Relaxed surfaces of Zr2AlSi (Amm2)

Miller indices refer to the conventional cell with roughly a = 3.8 Å, b = 3.9 Å, c = 10.2 Å. A slab's termination, or an adsorbate's site, needn't be the most stable one. Unless it was free, the lattice is the bulk crystal's, which may come from another functional.

A (111) slab (3 Al, 3 Si and 6 Zr atoms), relaxed in RPBE with the first 6 atoms held:
12
Lattice="5.4749 0 0 -1.3644 5.3067 0 0 0 21.1954" pbc="T T F"
Al 1.499 1.791 6.124
Zr 4.176 2.549 6.524
Si 4.076 5.281 7.038
Zr 1.337 4.529 7.085
Al 4.093 1.14 8.895
Zr 1.356 1.8 9.071
Zr 4.093 3.881 9.608
Si 1.346 4.561 9.802
Al 1.378 0.404 11.75
Zr 4.131 1.088 11.681
Zr 1.379 3.211 12.109
Si 4.05 3.763 12.433

A (111) slab with CO added as an adsorbate (3 Al, 1 C, 1 O, 3 Si and 6 Zr atoms), relaxed in RPBE with the first 6 atoms held:
14
Lattice="5.4749 0 0 -1.3644 5.3067 0 0 0 21.1954" pbc="T T F"
Si 4.06 3.755 6.248
Zr 1.388 3.204 6.579
Al 1.387 0.394 6.947
Zr 4.14 1.08 7.011
Si 1.356 4.532 8.895
Zr 4.093 3.882 9.068
Zr 1.328 1.787 9.55
Al 4.085 1.13 9.819
Si -1.338 5.304 11.572
Zr 1.415 4.456 11.713
Zr 4.306 2.571 12.267
Al 1.688 1.682 12.467
C 0.591 3.543 13.475
O -0.233 3.017 14.265

A (111) slab with CO added as an adsorbate (3 Al, 1 C, 1 O, 3 Si and 6 Zr atoms), relaxed in RPBE with the first 6 atoms held:
14
Lattice="5.4749 0 0 -1.3644 5.3067 0 0 0 21.1954" pbc="T T F"
Si 4.06 3.755 6.248
Zr 1.388 3.204 6.579
Al 1.387 0.394 6.947
Zr 4.14 1.08 7.011
Si 1.356 4.532 8.895
Zr 4.093 3.882 9.068
Zr 1.362 1.765 9.517
Al 4.108 1.124 9.814
Si 4.122 5.22 11.563
Zr 1.385 4.6 11.717
Zr 4.091 2.48 12.333
Al 1.38 1.8 12.427
C 3.313 0.503 13.434
O 3.862 1.288 14.236

A (111) slab with CO added as an adsorbate (3 Al, 1 C, 1 O, 3 Si and 6 Zr atoms), relaxed in RPBE with the first 6 atoms held:
14
Lattice="5.4749 0 0 -1.3644 5.3067 0 0 0 21.1954" pbc="T T F"
Si 4.06 3.755 6.248
Zr 1.388 3.204 6.579
Al 1.387 0.394 6.947
Zr 4.14 1.08 7.011
Si 1.356 4.532 8.895
Zr 4.093 3.882 9.068
Zr 1.34 1.8 9.6
Al 4.096 1.113 9.811
Zr 1.313 4.549 11.605
Si 4.066 5.252 11.654
Zr 4.095 2.509 12.24
Al 1.407 1.817 12.582
C 4.162 1.409 14.218
O 4.201 0.891 15.258
